Relaxed structures: R-3m NaYS2(10-14) on Fd-3m Si(100)

1 cell of NaYS2(10-14) on 2 of Si(100), with [1-210] along [011]; the film is strained by −3.0% and −3.9% in the plane and +1.8% along its normal. The learned potential PET-MAD placed the film on the substrate, for up to three pairs of terminations. DFT then relaxed up to 6 Å on each side of the interface, with the rest of the substrate held and the rest of the film rigid, and the same atoms of each slab alone.

The interface (4 H, 7 Na, 14 S, 34 Si and 7 Y atoms), relaxed in r2SCAN+rVV10:
66
Lattice="3.8403 0 0 0 7.6806 0 0 0 56" pbc="T T F"
H 1.923 1.66 6.86
H 1.923 5.5 6.86
H 1.915 3.691 8.01
H 1.915 7.531 8.01
Si 1.92 2.223 8.234
Si 1.92 6.063 8.234
Si 3.839 1.895 9.525
Si 3.839 5.736 9.525
Si 0 3.818 10.882
Si 0 7.658 10.882
Si 1.92 0.002 12.238
Si 1.92 3.842 12.238
Si 1.92 1.92 13.592
Si 1.92 5.76 13.592
Si 0 1.92 14.95
Si 0 5.76 14.95
Si 0 0 16.308
Si 0 3.84 16.308
Si 1.92 0 17.666
Si 1.92 3.84 17.666
Si 1.92 1.92 19.023
Si 1.92 5.76 19.023
Si 0 1.92 20.381
Si 0 5.76 20.381
Si 0 0 21.739
Si 0 3.84 21.739
Si 1.92 0 23.097
Si 1.92 3.84 23.097
Si 1.92 1.92 24.454
Si 1.92 5.76 24.454
Si 0.002 1.919 25.815
Si 0.001 5.76 25.824
Si 3.746 0.005 27.179
Si 0.04 3.832 27.191
Si 1.974 3.834 28.573
Si 1.802 7.673 28.563
Si 2.631 1.881 29.736
Si 2.59 5.782 29.753
Y 3.805 7.644 31.571
S 1.812 1.906 31.931
Na 3.777 3.861 31.926
S 1.821 5.769 31.89
S 3.836 7.624 34.457
Y 1.919 1.78 34.68
Na 1.922 5.676 34.742
S 3.837 3.684 34.806
S 1.917 1.801 37.434
Y 3.836 3.674 37.538
Na 3.836 7.515 37.54
S 1.915 5.55 37.646
S 3.837 3.685 40.298
Na 1.916 1.719 40.404
Y 1.916 5.559 40.402
S 3.836 7.434 40.51
S 1.917 5.57 43.162
Na 3.836 3.603 43.267
Y 3.836 7.443 43.266
S 1.915 1.638 43.374
S 3.837 7.44 46.022
Y 1.916 1.621 46.145
S 3.836 3.528 46.18
Na 1.916 5.497 46.158
Y 3.837 3.635 48.836
S 1.919 1.715 48.891
Na 3.839 7.358 49.006
S 1.918 5.394 49.183

The strained slab of R-3m NaYS2(10-14) alone (7 Na, 14 S and 7 Y atoms), relaxed in r2SCAN+rVV10:
28
Lattice="3.8403 0 0 0 7.6806 0 0 0 30.72" pbc="T T F"
S 1.963 5.702 6.581
Na 0.042 3.739 6.756
S 1.962 1.701 6.873
Y 0.041 7.464 6.926
Y 1.961 1.796 9.618
Na 1.961 5.602 9.605
S 0.041 7.57 9.583
S 0.041 3.658 9.741
S 1.962 1.782 12.39
Y 0.041 3.655 12.494
Na 0.041 7.496 12.495
S 1.961 5.531 12.602
S 0.042 3.666 15.254
Na 1.961 1.7 15.359
Y 1.961 5.54 15.358
S 0.041 7.415 15.466
S 1.962 5.551 18.118
Na 0.041 3.585 18.223
Y 0.041 7.424 18.222
S 1.961 1.619 18.33
S 0.042 7.421 20.978
Y 1.962 1.602 21.1
S 0.041 3.509 21.136
Na 1.961 5.478 21.114
S 1.964 1.696 23.847
Y 0.042 3.616 23.792
Na 0.044 7.34 23.962
S 1.964 5.375 24.139
